Relaxed point defects in PtAu (R-3m)

Each is one defect in a periodic cell, named by the atoms that it adds and removes. Nearby atoms may have rearranged, and its site needn't be the most stable one. Unless it was free, the lattice is the bulk crystal's, which may come from another functional.

One Au vacancy (Au24Pt25), relaxed in r2SCAN:
49
Lattice="-7.0576 -4.0747 4.7255 0 8.1494 4.7255 -7.0576 4.0747 -4.7255" pbc="T T T"
Au -8.471 3.259 -2.362
Au -5.644 3.259 -2.362
Au -7.058 5.707 -2.362
Pt -11.286 0 0
Pt -8.462 0 0
Pt -5.653 0 0
Pt -2.83 0 0
Pt 0 0 0
Pt -9.863 2.455 0.005
Pt -7.058 2.476 0.018
Pt -4.252 2.455 0.005
Pt -1.415 2.451 0
Pt -8.442 4.874 0.018
Pt -5.673 4.874 0.018
Pt -2.827 4.896 0
Pt -7.058 7.314 0.005
Pt -4.231 7.328 0
Pt -5.643 9.774 0
Au -9.874 -0.803 2.363
Au -7.058 -0.788 2.364
Au -4.242 -0.803 2.363
Au -11.269 1.643 2.361
Au -2.846 1.643 2.361
Au -8.425 1.707 2.363
Au -5.69 1.707 2.363
Au -12.69 4.075 2.363
Au -9.792 4.075 2.363
Au -4.323 4.075 2.363
Au -1.425 4.075 2.363
Au -8.425 6.443 2.363
Au -5.69 6.443 2.363
Au -11.269 6.506 2.364
Au -2.846 6.506 2.364
Au -7.058 8.938 2.361
Au -9.874 8.952 2.363
Au -4.242 8.952 2.363
Pt -5.643 -1.624 4.725
Pt -7.058 0.835 4.72
Pt -4.231 0.821 4.725
Pt -8.442 3.275 4.707
Pt -5.673 3.275 4.707
Pt -2.827 3.254 4.725
Pt -9.863 5.694 4.72
Pt -7.058 5.673 4.707
Pt -4.252 5.694 4.72
Pt -1.415 5.699 4.725
Au -7.058 2.443 7.087
Au -8.471 4.891 7.087
Au -5.644 4.891 7.087
